Relaxed structures: F-43m CdS(110) on P42/mnm GeO2(110)

3 cells of CdS(110) on 4 of GeO2(110), with [001] along [001]; the film is strained by +0.1% and −1.9% in the plane and +1.2% along its normal. The learned potential PET-MAD placed the film on the substrate, for up to three pairs of terminations. DFT then relaxed up to 6 Å on each side of the interface, with the rest of the substrate held and the rest of the film rigid, and the same atoms of each slab alone.

The strained slab of F-43m CdS(110) alone (33 Cd and 33 S atoms), relaxed in r2SCAN+rVV10:
66
Lattice="5.7505 0 0 0 12.4438 0 0 0 34.56" pbc="T T F"
S 2.452 2.086 6.657
S 2.452 6.234 6.657
S 2.452 10.382 6.657
Cd 1.308 0.013 7.306
Cd 1.308 4.161 7.306
Cd 1.308 8.309 7.306
Cd 3.768 2.083 8.79
Cd 3.768 6.231 8.79
Cd 3.768 10.379 8.79
S 5.212 0.009 8.964
S 5.212 4.157 8.964
S 5.212 8.305 8.964
S 2.367 2.072 10.959
Cd 0.918 4.145 11.044
S 2.367 6.22 10.959
Cd 0.918 8.293 11.044
S 2.367 10.368 10.959
Cd 0.918 12.441 11.044
Cd 3.744 2.06 13.086
S 5.2 4.134 13.085
Cd 3.744 6.208 13.086
S 5.2 8.282 13.085
Cd 3.744 10.355 13.086
S 5.2 12.43 13.085
S 2.325 2.06 15.182
Cd 0.869 4.134 15.183
S 2.325 6.208 15.182
Cd 0.869 8.281 15.183
S 2.325 10.356 15.182
Cd 0.869 12.43 15.183
Cd 3.744 2.06 17.281
S 5.2 4.134 17.279
Cd 3.744 6.208 17.281
S 5.2 8.282 17.279
Cd 3.744 10.355 17.281
S 5.2 12.43 17.279
S 2.325 2.06 19.377
Cd 0.869 4.134 19.378
S 2.325 6.208 19.377
Cd 0.869 8.281 19.378
S 2.325 10.356 19.377
Cd 0.869 12.43 19.378
Cd 3.744 2.06 21.475
S 5.2 4.134 21.474
Cd 3.744 6.208 21.475
S 5.2 8.282 21.474
Cd 3.744 10.355 21.475
S 5.2 12.43 21.474
Cd 0.917 4.145 23.515
Cd 0.917 8.293 23.515
Cd 0.917 12.441 23.515
S 2.367 2.072 23.602
S 2.367 6.22 23.602
S 2.367 10.368 23.602
S 5.211 0.009 25.596
S 5.211 4.157 25.596
S 5.211 8.305 25.596
Cd 3.767 2.083 25.771
Cd 3.767 6.231 25.771
Cd 3.767 10.379 25.771
Cd 1.307 0.013 27.253
Cd 1.307 4.161 27.253
Cd 1.307 8.309 27.253
S 2.451 2.086 27.903
S 2.451 6.234 27.903
S 2.451 10.382 27.903
